Relaxed point defects in GeSi4H2 (P-3m1)

Each is one defect in a periodic cell, named by the atoms that it adds and removes. Nearby atoms may have rearranged, and its site needn't be the most stable one. Unless it was free, the lattice is the bulk crystal's, which may come from another functional.

Ge in place of one H atom (Ge15H27Si56, charge -3), loosely relaxed in r2SCAN+rVV10:
98
Lattice="7.7491 6.7109 0 9.6864 -3.3555 0 3.8746 0 -19.3007" pbc="T T T"
Ge 15.51 2.195 -19.056
Ge 19.411 2.241 -19.055
Ge 9.759 -1.167 -19.029
Ge 7.74 2.185 -19.045
Ge 11.697 2.182 -19.03
Ge 13.6 5.617 -19.037
Ge 13.644 -1.148 -18.635
Si 15.526 2.188 -16.664
Si 19.397 2.199 -16.664
Si 9.714 -1.159 -16.627
Si 7.75 2.196 -16.643
Si 11.653 2.187 -16.621
Si 13.583 5.569 -16.627
Si 9.698 1.097 -15.891
Si 17.462 1.087 -15.915
Si 11.643 4.439 -15.912
Si 15.523 4.43 -15.915
Si 11.548 -2.343 -15.759
Si 5.922 1.04 -15.691
Si 13.6 1.18 -15.737
Si 13.566 -1.163 -15.439
H 11.082 -2.655 -14.358
H 9.657 1.113 -14.397
H 17.471 1.092 -14.419
H 11.652 4.446 -14.415
H 15.504 4.409 -14.419
H 6.417 0.805 -14.295
H 13.649 1.745 -14.348
Ge 12.464 -0.721 -13.391
H 5.787 -1.091 -12.897
H 9.509 -1.061 -12.867
H 11.459 2.228 -12.868
H 15.474 2.186 -12.924
H 7.727 2.252 -12.867
H 9.667 5.532 -12.91
Si 5.793 -1.108 -11.4
Si 9.655 -1.081 -11.382
Si 13.509 -1.111 -11.351
Si 11.563 2.23 -11.378
Si 15.469 2.224 -11.43
Si 7.72 2.263 -11.37
Si 9.668 5.617 -11.416
Si 3.869 -0.012 -10.665
Si 15.46 -0.006 -10.654
Si 13.531 3.349 -10.728
Si 17.408 3.369 -10.723
Si 7.717 0.025 -10.642
Si 11.597 0.005 -10.592
Si 9.658 3.386 -10.635
Si 13.54 3.369 -8.386
Si 17.419 3.377 -8.38
Si 3.853 0.002 -8.325
Si 7.714 0.035 -8.305
Si 11.56 0.047 -8.258
Si 5.8 3.38 -8.316
Si 9.656 3.385 -8.296
Si 11.601 -2.233 -7.61
Si 5.776 1.134 -7.593
Si 13.542 1.14 -7.601
Si 7.728 4.506 -7.587
Si 11.618 4.479 -7.605
Si 15.481 4.477 -7.642
Si 9.633 1.153 -7.537
H 15.485 4.43 -6.151
H 11.585 -2.294 -6.119
H 5.76 1.147 -6.1
H 13.596 1.211 -6.111
H 11.679 4.44 -6.113
H 7.743 4.572 -6.096
H 9.579 1.187 -6.048
H 5.918 -1.132 -5.204
H 9.682 -1.114 -5.235
H 3.934 2.247 -5.229
H 7.785 2.243 -5.215
H 11.664 2.236 -5.213
H 15.567 2.284 -5.192
H 9.753 5.563 -5.228
Si 5.883 -1.123 -3.714
Si 9.728 -1.114 -3.743
Si 3.925 2.237 -3.739
Si 7.798 2.238 -3.724
Si 11.67 2.237 -3.723
Si 15.557 2.252 -3.702
Si 9.746 5.59 -3.738
Si 1.988 1.127 -3.016
Si 5.86 1.129 -2.991
Si 9.733 1.129 -2.983
Si 13.616 1.125 -2.998
Si 7.811 4.48 -2.99
Si 11.682 4.487 -2.993
Si 7.811 -2.222 -2.945
Ge 9.732 0.977 -0.582
Ge 5.849 1.107 -0.585
Ge 13.603 1.096 -0.599
Ge 1.873 1.167 -0.616
Ge 7.802 4.453 -0.587
Ge 11.664 4.468 -0.592
Ge 7.916 -2.178 -0.544

Ge in place of one H atom (Ge15H27Si56, charge -2, atomic moments summing to 0.3 μB), loosely relaxed in r2SCAN+rVV10:
98
Lattice="7.7491 6.7109 0 9.6864 -3.3555 0 3.8746 0 -19.3007" pbc="T T T"
Ge 15.512 2.195 -19.06
Ge 19.413 2.242 -19.052
Ge 9.764 -1.161 -19.025
Ge 7.748 2.188 -19.039
Ge 11.695 2.191 -19.026
Ge 13.607 5.613 -19.032
Ge 13.645 -1.148 -18.645
Si 15.541 2.2 -16.67
Si 19.404 2.194 -16.663
Si 9.719 -1.148 -16.623
Si 7.761 2.198 -16.637
Si 11.655 2.198 -16.621
Si 13.59 5.569 -16.624
Si 9.708 1.104 -15.883
Si 17.468 1.09 -15.912
Si 11.65 4.445 -15.907
Si 15.532 4.438 -15.911
Si 11.557 -2.341 -15.771
Si 13.614 1.199 -15.767
Si 5.933 1.041 -15.694
Si 13.578 -1.152 -15.537
H 11.122 -2.63 -14.355
H 9.668 1.116 -14.388
H 17.468 1.104 -14.415
H 13.668 1.727 -14.359
H 15.519 4.418 -14.414
H 11.647 4.453 -14.41
H 6.393 0.816 -14.285
Ge 12.529 -0.626 -13.464
H 5.795 -1.091 -12.91
H 9.565 -1.059 -12.878
H 11.492 2.237 -12.883
H 15.479 2.202 -12.937
H 7.739 2.251 -12.883
H 9.68 5.542 -12.916
Si 5.785 -1.108 -11.416
Si 9.658 -1.084 -11.39
Si 13.508 -1.103 -11.388
Si 11.571 2.227 -11.393
Si 15.469 2.228 -11.443
Si 7.72 2.257 -11.388
Si 9.668 5.605 -11.423
Si 3.854 -0.001 -10.671
Si 15.454 -0.008 -10.665
Si 13.526 3.347 -10.717
Si 17.403 3.36 -10.712
Si 7.711 0.009 -10.649
Si 11.596 -0.003 -10.585
Si 9.654 3.37 -10.636
Si 13.538 3.366 -8.369
Si 17.414 3.373 -8.365
Si 3.846 0.005 -8.329
Si 7.711 0.027 -8.307
Si 5.791 3.378 -8.323
Si 9.653 3.378 -8.292
Si 11.563 0.039 -8.246
Si 11.592 -2.237 -7.585
Si 5.769 1.129 -7.583
Si 13.536 1.133 -7.58
Si 7.715 4.496 -7.575
Si 11.61 4.475 -7.587
Si 15.472 4.473 -7.618
Si 9.626 1.141 -7.522
H 11.581 -2.3 -6.097
H 5.756 1.14 -6.094
H 13.597 1.196 -6.092
H 11.667 4.449 -6.097
H 15.481 4.435 -6.129
H 7.724 4.549 -6.086
H 9.565 1.176 -6.036
H 5.907 -1.132 -5.203
H 9.683 -1.123 -5.232
H 3.922 2.239 -5.23
H 7.77 2.234 -5.211
H 11.652 2.227 -5.215
H 15.561 2.285 -5.192
H 9.727 5.559 -5.226
Si 5.87 -1.127 -3.712
Si 9.719 -1.123 -3.739
Si 3.912 2.231 -3.738
Si 7.785 2.23 -3.719
Si 11.656 2.228 -3.724
Si 15.546 2.247 -3.702
Si 9.73 5.585 -3.734
Si 1.979 1.121 -3.008
Si 5.849 1.123 -2.986
Si 9.723 1.121 -2.979
Si 13.606 1.122 -3.001
Si 7.799 4.476 -2.984
Si 11.672 4.48 -2.994
Si 7.802 -2.226 -2.941
Ge 9.726 0.983 -0.577
Ge 5.855 1.111 -0.582
Ge 13.607 1.099 -0.6
Ge 1.882 1.161 -0.607
Ge 7.805 4.461 -0.583
Ge 11.674 4.47 -0.59
Ge 7.917 -2.177 -0.542

Si in place of one H atom (Ge14H27Si57, charge +1), loosely relaxed in r2SCAN+rVV10:
98
Lattice="7.7491 6.7109 0 9.6864 -3.3555 0 3.8746 0 -19.3007" pbc="T T T"
Ge 9.671 -1.117 -18.779
Ge 13.543 -1.139 -18.774
Ge 7.74 2.23 -18.753
Ge 11.614 2.228 -18.782
Ge 13.534 5.592 -18.78
Ge 15.492 2.231 -18.749
Ge 19.364 2.229 -18.742
Si 9.686 -1.109 -16.384
Si 13.57 -1.13 -16.356
Si 11.644 2.213 -16.385
Si 13.569 5.586 -16.359
Si 15.506 2.237 -16.345
Si 19.379 2.229 -16.327
Si 7.807 2.257 -16.34
Si 11.61 -2.227 -15.599
Si 9.72 1.12 -15.605
Si 13.578 1.121 -15.606
Si 17.444 1.14 -15.586
Si 5.881 1.157 -15.606
Si 11.633 4.454 -15.59
Si 15.515 4.485 -15.607
H 11.489 -2.17 -14.107
H 9.711 1.111 -14.112
H 13.547 1.132 -14.112
H 17.442 1.109 -14.095
H 11.628 4.305 -14.1
H 15.515 4.489 -14.112
Si 4.5 0.326 -13.964
H 9.656 -1.133 -13.179
H 13.708 -1.139 -13.189
H 5.878 -0.976 -13.187
H 7.711 2.206 -13.179
H 15.547 2.221 -13.187
H 11.61 2.25 -13.21
H 9.658 5.589 -13.192
Si 9.688 -1.121 -11.69
Si 13.599 -1.088 -11.65
Si 11.625 2.25 -11.721
Si 15.526 2.248 -11.697
Si 7.762 2.25 -11.686
Si 9.679 5.597 -11.7
Si 5.853 -1.094 -11.642
Si 3.871 -0.005 -10.96
Si 11.62 0.005 -10.979
Si 13.569 3.334 -10.982
Si 7.784 0.02 -10.906
Si 15.534 0.014 -10.912
Si 9.697 3.356 -10.947
Si 17.444 3.353 -10.918
Si 3.898 0.014 -8.599
Si 7.769 0.012 -8.556
Si 11.651 0.005 -8.622
Si 5.83 3.372 -8.563
Si 9.704 3.363 -8.594
Si 13.58 3.38 -8.624
Si 17.455 3.364 -8.569
Si 11.646 -2.232 -7.854
Si 13.568 1.132 -7.866
Si 11.642 4.474 -7.864
Si 5.823 1.12 -7.833
Si 9.72 1.116 -7.847
Si 7.773 4.471 -7.827
Si 15.509 4.468 -7.839
H 11.686 -2.213 -6.361
H 9.764 1.114 -6.354
H 13.54 1.166 -6.372
H 11.664 4.496 -6.37
H 5.785 1.105 -6.34
H 7.783 4.469 -6.333
H 15.477 4.458 -6.345
H 5.794 -1.129 -4.995
H 9.679 -1.108 -4.998
H 7.771 2.241 -4.997
H 11.64 2.231 -4.981
H 15.465 2.226 -4.999
H 3.863 2.269 -4.993
H 9.703 5.607 -5.001
Si 5.801 -1.121 -3.499
Si 9.682 -1.116 -3.502
Si 3.866 2.246 -3.497
Si 7.75 2.239 -3.501
Si 11.624 2.238 -3.485
Si 15.485 2.237 -3.503
Si 9.683 5.597 -3.505
Si 7.75 -2.226 -2.768
Si 1.933 1.13 -2.765
Si 5.808 1.133 -2.774
Si 9.688 1.127 -2.758
Si 7.744 4.492 -2.771
Si 11.613 4.488 -2.755
Si 13.561 1.13 -2.741
Ge 7.727 -2.242 -0.357
Ge 1.933 1.133 -0.357
Ge 5.802 1.127 -0.365
Ge 7.727 4.477 -0.359
Ge 9.687 1.127 -0.349
Ge 13.555 1.126 -0.331
Ge 11.612 4.476 -0.346

Si in place of one H atom (Ge14H27Si57, charge -1), loosely relaxed in r2SCAN+rVV10:
98
Lattice="7.7491 6.7109 0 9.6864 -3.3555 0 3.8746 0 -19.3007" pbc="T T T"
Ge 9.53 -1.035 -18.97
Ge 13.398 -1.043 -18.903
Ge 7.596 2.301 -18.852
Ge 11.475 2.313 -18.934
Ge 15.365 2.312 -18.928
Ge 19.234 2.302 -18.922
Ge 13.417 5.675 -18.859
Si 9.513 -1.025 -16.59
Si 13.394 -1.04 -16.49
Si 11.469 2.337 -16.54
Si 15.361 2.332 -16.532
Si 19.224 2.319 -16.524
Si 7.561 2.31 -16.419
Si 13.404 5.723 -16.43
Si 11.418 -2.151 -15.81
Si 9.548 1.203 -15.789
Si 13.415 1.238 -15.821
Si 17.296 1.224 -15.77
Si 11.471 4.572 -15.751
Si 15.356 4.576 -15.787
Si 5.614 1.244 -15.574
H 11.123 -2.222 -14.352
H 9.623 1.121 -14.298
H 13.431 1.334 -14.333
H 17.315 1.267 -14.277
H 11.427 4.467 -14.263
H 15.44 4.54 -14.294
H 13.187 -0.789 -14.122
Si 13.807 -2.121 -13.729
H 9.818 -1.272 -13.015
H 15.691 2.097 -12.962
H 7.934 2.171 -12.966
H 11.854 2.237 -13.017
H 9.986 5.525 -12.935
H 13.661 5.538 -12.935
Si 13.924 -1.345 -11.521
Si 9.923 -1.232 -11.525
Si 11.873 2.123 -11.528
Si 15.726 2.114 -11.469
Si 7.989 2.151 -11.473
Si 6.019 -1.219 -11.443
Si 9.95 5.494 -11.444
Si 11.937 -0.172 -10.893
Si 7.985 -0.111 -10.761
Si 17.667 3.235 -10.754
Si 6.055 3.228 -10.694
Si 9.938 3.23 -10.744
Si 13.79 3.234 -10.742
Si 4.114 -0.136 -10.585
Si 11.877 -0.118 -8.536
Si 7.982 -0.107 -8.414
Si 9.921 3.241 -8.4
Si 6.053 3.253 -8.352
Si 13.782 3.25 -8.394
Si 17.665 3.254 -8.408
Si 4.105 -0.128 -8.258
Si 11.834 -2.321 -7.659
Si 9.946 0.977 -7.723
Si 13.765 0.993 -7.685
Si 15.721 4.359 -7.664
Si 6.06 1.004 -7.608
Si 11.843 4.325 -7.593
Si 7.99 4.366 -7.639
H 7.968 -2.323 -6.172
H 11.74 -2.188 -6.177
H 10.026 0.936 -6.234
H 13.651 0.988 -6.197
H 6.125 1.025 -6.119
H 11.827 4.239 -6.105
H 8.041 4.417 -6.15
H 5.698 -1.061 -5.138
H 9.635 -1.068 -5.127
H 15.396 2.246 -5.14
H 3.744 2.281 -5.132
H 7.685 2.321 -5.13
H 11.54 2.255 -5.12
H 9.596 5.706 -5.139
Si 5.709 -1.056 -3.645
Si 9.595 -1.063 -3.636
Si 3.768 2.293 -3.641
Si 7.661 2.306 -3.638
Si 11.526 2.286 -3.63
Si 15.398 2.283 -3.646
Si 9.589 5.668 -3.647
Si 7.649 -2.173 -2.927
Si 11.528 -2.164 -2.869
Si 5.712 1.201 -2.918
Si 9.588 1.186 -2.897
Si 13.464 1.181 -2.891
Si 11.515 4.546 -2.913
Si 7.661 4.556 -2.899
Ge 7.607 -2.16 -0.522
Ge 1.791 1.204 -0.465
Ge 5.659 1.221 -0.513
Ge 9.546 1.202 -0.499
Ge 13.428 1.181 -0.488
Ge 7.625 4.565 -0.493
Ge 11.463 4.563 -0.511

Si in place of one H atom (Ge14H27Si57, charge -3), loosely relaxed in r2SCAN+rVV10:
98
Lattice="7.7491 6.7109 0 9.6864 -3.3555 0 3.8746 0 -19.3007" pbc="T T T"
Ge 11.671 2.239 -18.965
Ge 15.469 2.247 -18.957
Ge 7.737 2.256 -18.991
Ge 9.715 -1.1 -18.945
Ge 19.384 2.307 -18.902
Ge 13.563 5.661 -18.941
Ge 13.608 -1.034 -18.581
Si 7.755 2.249 -16.601
Si 11.631 2.24 -16.556
Si 15.478 2.221 -16.551
Si 9.666 -1.106 -16.538
Si 19.353 2.267 -16.484
Si 13.55 5.596 -16.528
Si 17.416 1.119 -15.808
Si 9.681 1.15 -15.83
Si 11.61 4.487 -15.771
Si 15.488 4.466 -15.812
Si 11.521 -2.245 -15.684
Si 5.934 1.089 -15.679
Si 13.579 -1.144 -15.556
Si 13.548 1.217 -15.638
H 6.381 0.921 -14.257
H 17.379 1.073 -14.315
H 9.642 1.178 -14.335
H 11.641 4.398 -14.281
H 15.47 4.444 -14.316
H 13.544 1.686 -14.215
H 11.417 -2.409 -14.098
Si 13.25 -2.252 -13.532
H 9.632 -1.131 -13.028
H 7.78 2.249 -12.992
H 11.517 2.239 -12.975
H 15.445 2.231 -13.003
H 9.59 5.403 -12.964
H 13.494 5.502 -12.995
Si 13.472 -1.175 -11.508
Si 5.754 -1.146 -11.503
Si 9.65 -1.132 -11.53
Si 7.716 2.218 -11.498
Si 11.566 2.223 -11.48
Si 15.459 2.208 -11.509
Si 9.649 5.55 -11.478
Si 15.436 -0.053 -10.815
Si 7.709 -0.029 -10.808
Si 11.58 -0.015 -10.774
Si 13.528 3.319 -10.774
Si 17.404 3.33 -10.806
Si 3.831 -0.034 -10.74
Si 9.645 3.318 -10.708
Si 7.722 -0.016 -8.463
Si 5.793 3.333 -8.472
Si 17.419 3.343 -8.467
Si 3.852 -0.062 -8.402
Si 11.587 -0.01 -8.434
Si 9.658 3.327 -8.371
Si 13.54 3.327 -8.434
Si 11.606 -2.259 -7.718
Si 5.791 1.09 -7.723
Si 9.654 1.071 -7.678
Si 13.548 1.082 -7.728
Si 11.616 4.422 -7.653
Si 7.713 4.462 -7.708
Si 15.485 4.455 -7.732
H 7.754 -2.232 -6.24
H 11.577 -2.229 -6.224
H 9.632 1.044 -6.183
H 5.838 1.132 -6.228
H 13.58 1.087 -6.234
H 11.65 4.392 -6.16
H 7.68 4.524 -6.215
H 7.757 2.327 -5.165
H 5.914 -1.141 -5.117
H 9.661 -1.137 -5.137
H 3.88 2.298 -5.137
H 11.708 2.282 -5.148
H 15.535 2.361 -5.109
H 9.718 5.639 -5.141
Si 7.782 2.3 -3.672
Si 11.665 2.287 -3.656
Si 5.867 -1.087 -3.626
Si 9.709 -1.08 -3.646
Si 3.905 2.286 -3.644
Si 15.536 2.308 -3.618
Si 9.721 5.65 -3.649
Si 9.718 1.184 -2.95
Si 1.968 1.178 -2.901
Si 5.851 1.176 -2.944
Si 13.6 1.183 -2.901
Si 7.786 4.536 -2.904
Si 11.654 4.532 -2.908
Si 7.791 -2.178 -2.83
Ge 9.703 1.057 -0.549
Ge 1.848 1.222 -0.499
Ge 5.832 1.162 -0.537
Ge 13.579 1.181 -0.499
Ge 7.755 4.514 -0.495
Ge 11.627 4.518 -0.504
Ge 7.877 -2.121 -0.427

Si in place of one H atom (Ge14H27Si57, charge -2, atomic moments summing to 0.3 μB), loosely relaxed in r2SCAN+rVV10:
98
Lattice="7.7491 6.7109 0 9.6864 -3.3555 0 3.8746 0 -19.3007" pbc="T T T"
Ge 7.752 2.261 -18.988
Ge 11.678 2.254 -18.959
Ge 15.481 2.253 -18.955
Ge 9.724 -1.093 -18.942
Ge 19.39 2.315 -18.905
Ge 13.579 5.663 -18.94
Ge 13.619 -1.029 -18.592
Si 15.496 2.236 -16.551
Si 7.775 2.261 -16.6
Si 11.647 2.255 -16.553
Si 9.673 -1.083 -16.538
Si 19.371 2.264 -16.492
Si 13.568 5.602 -16.53
Si 17.43 1.129 -15.81
Si 9.698 1.168 -15.825
Si 11.629 4.498 -15.771
Si 15.505 4.478 -15.811
Si 11.546 -2.231 -15.706
Si 5.955 1.097 -15.695
Si 13.601 -1.127 -15.64
Si 13.566 1.23 -15.646
H 6.379 0.945 -14.263
H 17.395 1.092 -14.316
H 9.658 1.19 -14.331
H 11.653 4.416 -14.281
H 15.483 4.458 -14.316
H 13.556 1.661 -14.211
H 11.432 -2.394 -14.135
Si 13.308 -2.234 -13.602
H 9.644 -1.132 -13.026
H 7.791 2.247 -13
H 11.515 2.24 -12.981
H 15.449 2.241 -13.016
H 9.613 5.426 -12.963
H 13.489 5.527 -12.997
Si 13.463 -1.186 -11.543
Si 5.743 -1.144 -11.505
Si 9.64 -1.137 -11.53
Si 7.709 2.216 -11.509
Si 11.557 2.217 -11.487
Si 15.449 2.206 -11.523
Si 9.644 5.546 -11.476
Si 15.419 -0.059 -10.832
Si 7.697 -0.036 -10.799
Si 11.57 -0.028 -10.773
Si 13.513 3.316 -10.773
Si 17.39 3.321 -10.795
Si 3.818 -0.034 -10.722
Si 9.631 3.312 -10.703
Si 7.714 -0.025 -8.451
Si 5.777 3.323 -8.483
Si 17.405 3.333 -8.451
Si 3.841 -0.064 -8.38
Si 11.58 -0.023 -8.427
Si 9.648 3.319 -8.363
Si 13.528 3.319 -8.429
Si 11.589 -2.272 -7.688
Si 5.78 1.084 -7.704
Si 9.643 1.062 -7.66
Si 13.536 1.071 -7.714
Si 7.693 4.444 -7.698
Si 15.468 4.443 -7.712
Si 11.6 4.414 -7.635
H 7.739 -2.242 -6.22
H 11.559 -2.243 -6.196
H 9.623 1.038 -6.168
H 5.831 1.138 -6.212
H 13.576 1.075 -6.222
H 7.646 4.49 -6.207
H 11.635 4.387 -6.143
H 7.747 2.31 -5.16
H 11.705 2.271 -5.151
H 5.905 -1.13 -5.122
H 9.653 -1.14 -5.142
H 3.883 2.293 -5.14
H 15.531 2.354 -5.113
H 9.691 5.618 -5.142
Si 9.701 -1.086 -3.65
Si 7.773 2.289 -3.668
Si 11.657 2.276 -3.659
Si 5.857 -1.089 -3.63
Si 3.895 2.281 -3.647
Si 15.528 2.302 -3.621
Si 9.708 5.638 -3.649
Si 1.963 1.171 -2.904
Si 5.844 1.17 -2.932
Si 9.713 1.178 -2.946
Si 13.597 1.178 -2.903
Si 7.776 4.529 -2.897
Si 11.651 4.526 -2.914
Si 7.785 -2.179 -2.832
Ge 9.708 1.076 -0.543
Ge 1.868 1.223 -0.499
Ge 5.848 1.168 -0.528
Ge 13.592 1.185 -0.499
Ge 7.766 4.53 -0.488
Ge 11.644 4.523 -0.506
Ge 7.884 -2.115 -0.429

H in place of one Ge atom (Ge13H29Si56, charge +1), loosely relaxed in r2SCAN+rVV10:
98
Lattice="7.7491 6.7109 0 9.6864 -3.3555 0 3.8746 0 -19.3007" pbc="T T T"
Ge 5.447 1.271 -19.255
Ge 11.553 2.246 -18.864
Ge 15.481 2.246 -18.879
Ge 9.743 -1.076 -18.773
Ge 19.423 2.231 -18.793
Ge 7.692 2.285 -18.735
Ge 13.596 5.616 -18.718
Si 13.834 -1.386 -17.111
Si 11.718 2.096 -16.482
Si 15.572 2.133 -16.488
Si 9.812 -1.218 -16.387
Si 9.801 5.467 -16.396
Si 7.844 2.17 -16.339
Si 13.681 5.47 -16.323
Si 13.672 0.818 -16.091
Si 11.9 -2.288 -15.965
Si 5.85 1.045 -15.738
Si 9.795 1.03 -15.652
Si 17.504 1.069 -15.658
Si 11.743 4.325 -15.653
Si 15.625 4.343 -15.644
H 13.636 0.318 -14.678
H 12.284 -2.023 -14.543
H 5.495 1.248 -14.304
H 9.821 1.08 -14.162
H 17.406 1.162 -14.172
H 11.661 4.28 -14.165
H 15.653 4.281 -14.155
H 9.749 -1.097 -13.077
H 7.696 2.219 -13.08
H 11.726 2.18 -13.062
H 15.4 2.173 -13.061
H 9.714 5.63 -13.113
H 13.584 5.553 -13.073
H 13.558 -1.055 -13.04
Si 5.824 -1.126 -11.576
Si 9.707 -1.113 -11.581
Si 7.742 2.234 -11.584
Si 11.653 2.224 -11.569
Si 15.478 2.224 -11.567
Si 9.697 5.603 -11.616
Si 13.566 -1.102 -11.543
Si 3.88 -0.008 -10.858
Si 9.695 3.345 -10.887
Si 17.43 3.341 -10.877
Si 7.757 -0.013 -10.842
Si 11.626 -0.009 -10.793
Si 15.505 -0.01 -10.798
Si 13.561 3.348 -10.792
Si 3.876 0.008 -8.513
Si 7.754 0.008 -8.49
Si 5.826 3.362 -8.451
Si 9.694 3.364 -8.53
Si 17.438 3.359 -8.528
Si 11.626 0.009 -8.45
Si 13.565 3.364 -8.44
Si 11.619 -2.253 -7.765
Si 7.773 4.481 -7.754
Si 5.805 1.105 -7.742
Si 9.679 1.127 -7.741
Si 13.567 1.108 -7.707
Si 11.609 4.482 -7.747
Si 15.515 4.473 -7.744
H 11.608 -2.296 -6.272
H 7.838 4.525 -6.259
H 11.543 4.512 -6.252
H 7.814 -2.225 -6.249
H 5.783 1.088 -6.245
H 13.57 1.09 -6.21
H 9.655 1.166 -6.243
H 7.5 2.402 -5.129
H 11.677 2.401 -5.127
H 9.796 -1.262 -4.993
H 5.879 -1.077 -5.034
H 15.532 2.387 -5.036
H 3.382 2.077 -4.844
H 9.622 6.108 -4.84
Si 7.605 2.354 -3.643
Si 11.563 2.356 -3.641
Si 5.758 -1.036 -3.547
Si 9.619 -1.046 -3.527
Si 15.45 2.321 -3.547
Si 3.664 2.267 -3.387
Si 9.597 5.795 -3.378
Si 9.581 1.259 -3.009
Si 13.487 1.207 -2.865
Si 7.691 -2.152 -2.772
Si 5.696 1.211 -2.833
Si 7.692 4.56 -2.81
Si 11.554 4.588 -2.84
Si 11.411 -2.079 -2.418
Ge 9.592 1.217 -0.621
Ge 13.537 1.154 -0.464
Ge 7.775 -2.217 -0.376
Ge 5.698 1.141 -0.434
Ge 7.785 4.48 -0.418
Ge 11.647 4.512 -0.447
H 9.464 -0.318 -0.297

H in place of one Ge atom (Ge13H29Si56, charge -1), loosely relaxed in r2SCAN+rVV10:
98
Lattice="7.7491 6.7109 0 9.6864 -3.3555 0 3.8746 0 -19.3007" pbc="T T T"
Ge 13.639 5.652 -18.952
Ge 9.924 -1.189 -18.936
Ge 15.326 2.112 -18.945
Ge 7.5 2.237 -18.917
Ge 11.615 2.159 -18.932
Ge 19.449 2.374 -18.931
H 13.629 -1.031 -17.684
Si 9.731 -1.121 -16.52
Si 7.732 2.24 -16.507
Si 11.629 2.231 -16.51
Si 15.483 2.225 -16.532
Si 19.397 2.25 -16.513
Si 13.58 5.601 -16.531
Si 13.586 -1.106 -16.189
Si 9.687 1.13 -15.779
Si 17.443 1.141 -15.789
Si 11.645 4.484 -15.775
Si 15.522 4.481 -15.811
Si 11.606 -2.253 -15.653
Si 5.871 1.095 -15.642
Si 13.566 1.191 -15.638
H 9.636 1.12 -14.283
H 17.426 1.162 -14.292
H 11.661 4.482 -14.277
H 15.535 4.47 -14.312
H 11.519 -2.319 -14.162
H 5.97 1.008 -14.152
H 13.556 1.346 -14.151
H 9.669 -1.105 -13.06
H 13.553 -1.096 -13.078
H 11.584 2.24 -13.058
H 15.521 2.249 -13.067
H 7.778 2.254 -13.057
H 9.669 5.552 -13.065
H 13.587 5.566 -13.072
Si 5.82 -1.118 -11.582
Si 9.684 -1.108 -11.569
Si 13.561 -1.106 -11.584
Si 7.757 2.247 -11.566
Si 11.614 2.245 -11.567
Si 15.505 2.248 -11.576
Si 9.684 5.591 -11.574
Si 3.875 -0.005 -10.854
Si 7.745 -0.003 -10.821
Si 11.62 -0.002 -10.822
Si 15.497 -0.002 -10.834
Si 13.558 3.347 -10.835
Si 9.683 3.354 -10.802
Si 17.436 3.354 -10.824
Si 3.879 0.005 -8.506
Si 7.752 0.007 -8.472
Si 11.626 0.005 -8.47
Si 5.815 3.362 -8.485
Si 9.69 3.364 -8.457
Si 13.566 3.359 -8.488
Si 17.441 3.363 -8.476
Si 11.632 -2.247 -7.735
Si 5.805 1.113 -7.741
Si 9.685 1.115 -7.72
Si 13.563 1.114 -7.733
Si 7.745 4.472 -7.729
Si 11.632 4.476 -7.736
Si 15.496 4.467 -7.733
H 11.66 -2.256 -6.245
H 5.784 1.114 -6.25
H 9.682 1.129 -6.229
H 13.576 1.124 -6.241
H 7.731 4.482 -6.238
H 11.653 4.503 -6.245
H 15.486 4.462 -6.243
H 9.689 -1.126 -5.256
H 5.885 -1.111 -5.052
H 3.84 2.232 -5.062
H 11.628 2.23 -5.099
H 15.543 2.233 -5.056
H 7.616 2.257 -5.1
H 9.671 5.544 -5.091
Si 9.684 -1.1 -3.761
Si 5.831 -1.126 -3.555
Si 3.836 2.227 -3.564
Si 7.708 2.224 -3.605
Si 11.589 2.224 -3.602
Si 15.507 2.239 -3.559
Si 9.673 5.585 -3.594
Si 7.819 -2.206 -2.86
Si 11.556 -2.23 -2.872
Si 9.639 1.11 -2.885
Si 13.543 1.132 -2.851
Si 11.627 4.469 -2.861
Si 5.775 1.122 -2.818
Si 7.753 4.457 -2.827
Ge 11.136 -2.169 -0.463
Ge 8.3 -2.011 -0.481
Ge 9.52 0.684 -0.467
Ge 11.713 4.399 -0.453
Ge 5.661 1.097 -0.405
Ge 13.541 1.171 -0.438
Ge 7.79 4.43 -0.412
